Relaxed structures from a DFT study of interstitial H at the Si core of the Lomer edge dislocation in SiC (F-43m)

They can include metastable forms and reference structures, such as a clean host or a free molecule. Learned potentials proposed many of the starting structures, and made any amorphous part.

The defect in the dipole's cell (C280HSi280, charge +3), relaxed in r2SCAN:
561
Lattice="15.3561 -15.482 -1.5404 15.3562 15.482 1.5401 0 0 12.3218" pbc="T T T"
Si 15.308 -13.821 0.002
C 13.906 -12.654 0
C 16.956 -12.724 0
Si 15.742 -9.396 -0.001
Si 18.817 -9.435 -0.004
Si 12.734 -9.32 0
Si 9.726 -9.206 0
C 14.271 -8.265 -0.002
C 17.306 -8.302 -0.003
C 20.42 -8.345 -0.005
C 8.185 -8.191 0
C 11.267 -8.205 -0.001
Si 6.648 -5.154 0.001
Si 9.723 -5.158 0
Si 12.736 -5.075 -0.002
Si 15.736 -4.995 -0.004
Si 18.823 -4.951 -0.003
Si 21.967 -4.883 -0.001
Si 25.119 -4.883 0
C 8.186 -4.167 0.001
C 11.198 -4.059 -0.003
C 5.177 -4.048 0.003
C 14.17 -3.912 -0.006
C 17.219 -3.863 -0.003
C 20.342 -3.792 -0.002
C 26.745 -3.792 0.001
C 23.543 -3.695 0
Si 7.035 -1.031 0.002
Si 9.337 -1.036 0
Si 4.175 -0.672 0.001
Si 12.203 -0.679 -0.005
Si 1.123 -0.582 0.002
Si 15.256 -0.588 -0.003
Si 18.359 -0.52 -0.002
Si 28.731 -0.518 0.002
Si 21.549 -0.37 -0.001
Si 25.539 -0.369 0.001
C 15.055 -14.906 1.541
Si 14.066 -11.565 1.541
Si 17.106 -11.629 1.54
C 15.65 -10.487 1.539
C 18.735 -10.55 1.537
C 12.668 -10.375 1.54
Si 8.185 -7.179 1.54
Si 11.27 -7.185 1.54
Si 14.286 -7.197 1.539
Si 17.323 -7.192 1.538
Si 20.43 -7.2 1.537
Si 23.539 -7.208 1.54
C 6.638 -6.17 1.541
C 9.732 -6.172 1.539
C 12.777 -6.118 1.538
C 15.787 -6.084 1.537
C 18.865 -6.074 1.538
C 21.986 -6.037 1.539
Si 8.186 -3.167 1.542
Si 5.252 -3.007 1.544
Si 11.128 -3.024 1.536
Si 14.059 -2.839 1.532
Si 17.108 -2.767 1.536
Si 20.261 -2.671 1.538
Si 26.829 -2.671 1.541
Si 23.544 -2.542 1.54
C 6.774 -2.031 1.549
C 9.611 -2.045 1.541
C 3.924 -1.752 1.541
C 12.466 -1.779 1.524
C 15.478 -1.679 1.535
C 18.568 -1.615 1.538
C 28.523 -1.611 1.541
C 21.775 -1.481 1.539
C 25.314 -1.48 1.541
Si 6.216 1.441 1.543
Si 10.155 1.445 1.535
Si 3.038 1.6 1.542
Si 13.343 1.593 1.535
Si 16.426 1.659 1.538
Si 19.441 1.754 1.539
Si 27.646 1.754 1.542
Si 22.254 2.079 1.539
Si 24.831 2.079 1.542
C 4.764 2.66 1.541
C 11.606 2.652 1.541
C 14.771 2.755 1.541
C 17.822 2.829 1.54
C 20.706 3.046 1.54
C 26.379 3.045 1.54
C 23.543 3.321 1.54
Si 9.745 5.942 1.541
Si 6.603 5.962 1.532
Si 12.903 6.042 1.539
Si 15.984 6.088 1.539
Si 18.993 6.164 1.539
Si 22.001 6.277 1.54
C 8.181 7.108 1.541
C 11.294 7.122 1.543
C 14.417 7.177 1.541
C 17.455 7.22 1.541
C 20.46 7.279 1.54
Si 18.996 10.415 1.542
Si 12.907 10.53 1.542
Si 15.996 10.493 1.542
C 14.512 11.622 1.542
C 17.563 11.58 1.542
C 8.178 2.408 1.554
Si 15.297 -13.82 3.082
C 13.897 -12.653 3.081
C 16.93 -12.722 3.081
Si 15.74 -9.395 3.08
Si 18.814 -9.435 3.08
Si 12.733 -9.319 3.081
Si 9.726 -9.206 3.081
C 14.27 -8.264 3.079
C 17.304 -8.301 3.079
C 20.418 -8.346 3.08
C 8.185 -8.191 3.081
C 11.267 -8.205 3.08
Si 6.648 -5.156 3.081
Si 9.725 -5.16 3.08
Si 12.739 -5.077 3.078
Si 15.739 -4.996 3.078
Si 18.825 -4.952 3.079
Si 21.968 -4.883 3.08
Si 25.118 -4.883 3.081
C 8.188 -4.17 3.081
C 11.201 -4.06 3.078
C 5.178 -4.049 3.083
C 14.174 -3.914 3.076
C 17.222 -3.864 3.078
C 20.343 -3.793 3.079
C 26.745 -3.792 3.081
C 23.544 -3.695 3.08
Si 9.352 -1.052 3.084
Si 7.034 -1.015 3.087
Si 4.163 -0.674 3.081
Si 12.275 -0.736 3.061
Si 1.118 -0.582 3.082
Si 15.286 -0.602 3.075
Si 18.369 -0.523 3.078
Si 28.728 -0.519 3.082
Si 21.552 -0.37 3.079
Si 25.538 -0.37 3.082
C 10.555 0.329 3.053
C 5.871 0.388 3.086
C 2.78 0.518 3.082
C 13.616 0.495 3.073
C 16.686 0.571 3.079
C 19.771 0.671 3.079
C 27.319 0.672 3.081
C 22.731 1.066 3.079
C 24.357 1.066 3.082
Si 8.104 3.62 3.056
Si 4.867 3.775 3.076
Si 11.471 3.769 3.062
Si 14.616 3.853 3.075
Si 17.661 3.918 3.079
Si 20.609 4.098 3.079
Si 26.474 4.097 3.081
Si 23.542 4.285 3.08
C 6.555 4.812 3.069
C 9.759 4.764 3.091
C 12.971 4.921 3.08
C 16.071 4.994 3.08
C 19.057 5.109 3.081
C 22.013 5.271 3.08
C 25.07 5.271 3.081
Si 11.291 8.276 3.081
Si 14.403 8.289 3.081
Si 17.442 8.288 3.081
Si 20.457 8.299 3.081
C 9.74 9.443 3.081
C 12.86 9.404 3.082
C 15.941 9.401 3.082
C 18.952 9.369 3.082
Si 14.631 12.721 3.082
Si 17.687 12.662 3.082
C 16.261 13.815 3.082
C 15.055 -14.906 4.622
Si 14.066 -11.565 4.622
Si 17.106 -11.628 4.622
C 15.65 -10.487 4.621
C 18.735 -10.55 4.624
C 12.668 -10.374 4.621
Si 8.186 -7.179 4.621
Si 11.271 -7.185 4.621
Si 14.287 -7.197 4.62
Si 17.323 -7.192 4.621
Si 20.43 -7.2 4.622
Si 23.539 -7.208 4.621
C 6.639 -6.17 4.621
C 9.733 -6.172 4.621
C 12.778 -6.118 4.62
C 15.788 -6.084 4.62
C 18.865 -6.074 4.62
C 21.986 -6.037 4.621
Si 8.188 -3.171 4.621
Si 5.253 -3.006 4.622
Si 11.134 -3.029 4.62
Si 14.067 -2.844 4.62
Si 17.112 -2.769 4.619
Si 20.263 -2.672 4.62
Si 26.829 -2.671 4.622
Si 23.545 -2.542 4.621
C 9.616 -2.052 4.621
C 6.778 -2.032 4.622
C 3.924 -1.752 4.622
C 12.473 -1.782 4.62
C 15.484 -1.681 4.619
C 18.571 -1.616 4.619
C 28.523 -1.612 4.622
C 21.777 -1.481 4.62
C 25.314 -1.48 4.622
Si 10.658 1.219 4.62
Si 6.094 1.476 4.621
Si 3.004 1.607 4.622
Si 13.446 1.558 4.62
H 8.564 1.704 4.62
Si 16.452 1.653 4.619
Si 19.449 1.754 4.619
Si 27.642 1.754 4.622
Si 22.256 2.079 4.619
Si 24.83 2.079 4.622
C 7.808 2.531 4.621
C 4.68 2.675 4.621
C 11.681 2.676 4.62
C 14.806 2.762 4.62
C 17.834 2.831 4.62
C 20.71 3.047 4.62
C 26.376 3.046 4.621
C 23.543 3.321 4.621
Si 9.741 5.945 4.621
Si 6.601 5.964 4.621
Si 12.9 6.043 4.621
Si 15.983 6.088 4.621
Si 18.993 6.164 4.62
Si 22.001 6.277 4.621
C 8.178 7.109 4.621
C 11.292 7.123 4.621
C 14.416 7.176 4.621
C 17.455 7.219 4.622
C 20.46 7.278 4.621
Si 18.996 10.415 4.622
Si 12.906 10.531 4.622
Si 15.996 10.493 4.622
C 14.512 11.622 4.622
C 17.563 11.58 4.622
Si 15.308 -13.821 6.162
C 13.906 -12.654 6.161
C 16.956 -12.724 6.161
Si 15.743 -9.395 6.162
Si 18.817 -9.435 6.165
Si 12.734 -9.319 6.162
Si 9.726 -9.206 6.162
C 14.271 -8.264 6.161
C 17.306 -8.301 6.162
C 20.42 -8.345 6.166
C 8.185 -8.191 6.162
C 11.267 -8.205 6.161
Si 6.648 -5.156 6.161
Si 9.725 -5.16 6.162
Si 12.739 -5.077 6.162
Si 15.74 -4.996 6.162
Si 18.825 -4.951 6.161
Si 21.968 -4.883 6.161
Si 25.119 -4.883 6.161
C 8.188 -4.17 6.161
C 11.202 -4.06 6.162
C 5.178 -4.049 6.161
C 14.174 -3.914 6.163
C 17.222 -3.864 6.161
C 20.344 -3.792 6.161
C 26.745 -3.792 6.162
C 23.544 -3.695 6.161
Si 9.352 -1.052 6.157
Si 7.034 -1.015 6.156
Si 4.164 -0.673 6.163
Si 12.275 -0.736 6.179
Si 1.118 -0.582 6.163
Si 15.286 -0.601 6.164
Si 18.37 -0.523 6.16
Si 28.728 -0.519 6.163
Si 21.552 -0.37 6.16
Si 25.538 -0.37 6.162
C 10.556 0.328 6.188
C 5.871 0.389 6.157
C 2.78 0.518 6.162
C 13.616 0.495 6.167
C 16.686 0.571 6.161
C 19.771 0.671 6.16
C 27.32 0.672 6.162
C 22.731 1.066 6.16
C 24.357 1.066 6.162
Si 8.104 3.62 6.186
Si 4.867 3.775 6.166
Si 11.471 3.769 6.179
Si 14.616 3.853 6.165
Si 17.661 3.918 6.161
Si 20.61 4.098 6.16
Si 26.474 4.097 6.162
Si 23.542 4.285 6.161
C 6.555 4.812 6.173
C 9.759 4.764 6.15
C 12.971 4.921 6.162
C 16.071 4.994 6.162
C 19.057 5.109 6.162
C 22.013 5.271 6.161
C 25.071 5.271 6.161
Si 11.291 8.276 6.161
Si 14.403 8.289 6.162
Si 17.442 8.288 6.162
Si 20.457 8.299 6.161
C 9.74 9.443 6.161
C 12.86 9.404 6.162
C 15.941 9.401 6.162
C 18.952 9.369 6.162
Si 14.631 12.721 6.163
Si 17.687 12.662 6.162
C 16.26 13.815 6.162
C 15.061 -14.905 7.702
Si 14.071 -11.565 7.702
Si 17.119 -11.63 7.702
C 18.753 -10.559 7.701
C 15.658 -10.49 7.701
C 12.671 -10.376 7.701
Si 8.185 -7.179 7.702
Si 11.271 -7.185 7.702
Si 14.287 -7.197 7.702
Si 17.325 -7.192 7.703
Si 20.432 -7.201 7.704
Si 23.542 -7.209 7.702
C 6.639 -6.169 7.702
C 9.733 -6.172 7.702
C 12.778 -6.118 7.702
C 15.788 -6.084 7.702
C 18.866 -6.074 7.702
C 21.988 -6.038 7.702
Si 8.187 -3.166 7.7
Si 5.252 -3.007 7.7
Si 11.128 -3.024 7.704
Si 14.059 -2.839 7.707
Si 17.107 -2.766 7.702
Si 20.261 -2.671 7.701
Si 26.829 -2.67 7.702
Si 23.545 -2.542 7.701
C 6.773 -2.031 7.695
C 9.611 -2.045 7.701
C 3.924 -1.752 7.703
C 12.466 -1.779 7.716
C 15.478 -1.679 7.704
C 18.568 -1.614 7.701
C 28.524 -1.611 7.703
C 21.776 -1.481 7.701
C 25.314 -1.48 7.702
Si 6.216 1.441 7.701
Si 10.155 1.445 7.706
Si 3.038 1.601 7.702
Si 13.343 1.593 7.705
Si 16.426 1.659 7.7
Si 19.441 1.754 7.7
Si 27.646 1.754 7.703
Si 22.254 2.079 7.699
Si 24.831 2.079 7.703
C 8.178 2.409 7.689
C 4.764 2.66 7.701
C 11.605 2.652 7.7
C 14.771 2.755 7.7
C 17.822 2.829 7.701
C 20.706 3.046 7.701
C 26.379 3.045 7.702
C 23.543 3.321 7.701
Si 9.745 5.942 7.701
Si 6.603 5.962 7.709
Si 12.903 6.042 7.704
Si 15.984 6.087 7.703
Si 18.993 6.164 7.701
Si 22.001 6.277 7.701
C 8.181 7.108 7.701
C 11.294 7.122 7.699
C 14.417 7.177 7.702
C 17.455 7.219 7.703
C 20.46 7.278 7.702
Si 18.996 10.415 7.702
Si 12.907 10.53 7.702
Si 15.996 10.493 7.703
C 14.512 11.622 7.703
C 17.563 11.58 7.703
Si 15.312 -13.82 9.243
C 13.909 -12.654 9.241
C 16.961 -12.725 9.242
Si 15.746 -9.397 9.241
Si 18.825 -9.44 9.241
Si 12.735 -9.32 9.242
Si 9.726 -9.206 9.242
C 20.43 -8.354 9.241
C 14.273 -8.266 9.24
C 17.311 -8.305 9.241
C 8.185 -8.191 9.242
C 11.268 -8.206 9.241
Si 6.648 -5.154 9.241
Si 9.723 -5.158 9.242
Si 12.736 -5.075 9.242
Si 15.736 -4.994 9.242
Si 18.823 -4.95 9.241
Si 21.968 -4.882 9.241
Si 25.119 -4.883 9.242
C 8.186 -4.167 9.241
C 11.198 -4.058 9.243
C 5.177 -4.048 9.241
C 14.17 -3.912 9.245
C 17.219 -3.862 9.241
C 20.342 -3.792 9.241
C 26.745 -3.792 9.242
C 23.544 -3.695 9.241
Si 7.035 -1.031 9.241
Si 9.337 -1.036 9.241
Si 4.175 -0.672 9.243
Si 12.203 -0.679 9.244
Si 1.124 -0.582 9.243
Si 15.256 -0.587 9.241
Si 18.359 -0.52 9.24
Si 28.731 -0.518 9.243
Si 21.549 -0.37 9.24
Si 25.539 -0.369 9.243
C 5.893 0.384 9.242
C 10.478 0.38 9.238
C 2.792 0.519 9.242
C 13.581 0.512 9.241
C 16.669 0.575 9.24
C 19.764 0.672 9.24
C 27.322 0.672 9.242
C 22.729 1.066 9.24
C 24.357 1.066 9.243
Si 8.185 3.58 9.242
Si 4.9 3.766 9.243
Si 11.47 3.764 9.245
Si 14.61 3.851 9.242
Si 17.658 3.918 9.241
Si 20.608 4.098 9.241
Si 26.476 4.097 9.243
Si 23.542 4.285 9.242
C 6.591 4.782 9.24
C 9.777 4.778 9.24
C 12.973 4.919 9.241
C 16.069 4.992 9.242
C 19.056 5.108 9.242
C 22.012 5.27 9.242
C 25.072 5.27 9.242
Si 11.292 8.275 9.242
Si 14.404 8.289 9.243
Si 17.443 8.288 9.242
Si 20.457 8.299 9.242
C 9.741 9.443 9.242
C 12.861 9.404 9.242
C 15.942 9.401 9.243
C 18.952 9.369 9.242
Si 14.631 12.721 9.243
Si 17.688 12.662 9.243
C 16.261 13.815 9.243
C 15.061 -14.905 10.782
Si 14.071 -11.565 10.782
Si 17.119 -11.63 10.782
C 18.753 -10.559 10.781
C 15.658 -10.49 10.781
C 12.671 -10.376 10.781
Si 8.185 -7.178 10.782
Si 11.27 -7.185 10.782
Si 14.286 -7.198 10.78
Si 17.325 -7.193 10.779
Si 20.432 -7.201 10.778
Si 23.542 -7.209 10.781
C 6.639 -6.168 10.782
C 9.731 -6.171 10.781
C 12.777 -6.119 10.78
C 15.788 -6.085 10.78
C 18.866 -6.074 10.779
C 21.988 -6.038 10.781
Si 8.186 -3.166 10.782
Si 5.249 -3.01 10.783
Si 11.124 -3.016 10.781
Si 14.045 -2.826 10.78
Si 17.1 -2.763 10.78
Si 20.258 -2.67 10.78
Si 26.83 -2.67 10.783
Si 23.544 -2.542 10.781
C 6.769 -2.038 10.783
C 9.606 -2.043 10.782
C 3.926 -1.751 10.783
C 12.448 -1.759 10.781
C 15.468 -1.672 10.78
C 18.562 -1.612 10.78
C 28.525 -1.611 10.783
C 21.773 -1.48 10.781
C 25.314 -1.48 10.782
Si 6.231 1.442 10.782
Si 10.135 1.441 10.782
Si 3.046 1.602 10.783
Si 13.329 1.599 10.781
Si 16.419 1.66 10.78
Si 19.438 1.755 10.78
Si 27.647 1.754 10.783
Si 22.254 2.079 10.78
Si 24.831 2.078 10.783
C 8.185 2.408 10.782
C 4.773 2.657 10.782
C 11.597 2.653 10.781
C 14.766 2.755 10.781
C 17.819 2.828 10.781
C 20.705 3.045 10.781
C 26.379 3.045 10.782
C 23.542 3.321 10.782
Si 6.619 5.946 10.782
Si 9.751 5.945 10.782
Si 12.903 6.04 10.782
Si 15.984 6.086 10.782
Si 18.993 6.164 10.781
Si 22.001 6.276 10.781
C 8.186 7.107 10.782
C 11.298 7.125 10.782
C 14.417 7.176 10.782
C 17.455 7.219 10.783
C 20.46 7.278 10.782
Si 18.996 10.415 10.782
Si 12.907 10.53 10.783
Si 15.996 10.493 10.783
C 14.512 11.622 10.783
C 17.563 11.58 10.783
C 5.893 0.384 12.323
C 10.478 0.38 12.325
C 2.792 0.519 12.323
C 13.581 0.512 12.321
C 16.669 0.575 12.321
C 19.764 0.672 12.321
C 27.322 0.672 12.323
C 22.729 1.066 12.321
C 24.356 1.066 12.323
Si 8.185 3.58 12.322
Si 4.9 3.766 12.321
Si 11.47 3.764 12.318
Si 14.61 3.851 12.32
Si 17.658 3.918 12.321
Si 20.608 4.097 12.321
Si 26.476 4.096 12.323
Si 23.542 4.285 12.322
C 6.591 4.782 12.324
C 9.777 4.778 12.324
C 12.973 4.919 12.322
C 16.069 4.992 12.322
C 19.056 5.108 12.322
C 22.012 5.271 12.322
C 25.071 5.27 12.322
Si 11.292 8.275 12.323
Si 14.404 8.289 12.322
Si 17.443 8.289 12.322
Si 20.457 8.3 12.322
C 9.741 9.443 12.322
C 12.861 9.404 12.323
C 15.941 9.401 12.323
C 18.952 9.37 12.323
Si 14.632 12.721 12.324
Si 17.689 12.662 12.323
C 16.262 13.816 12.323
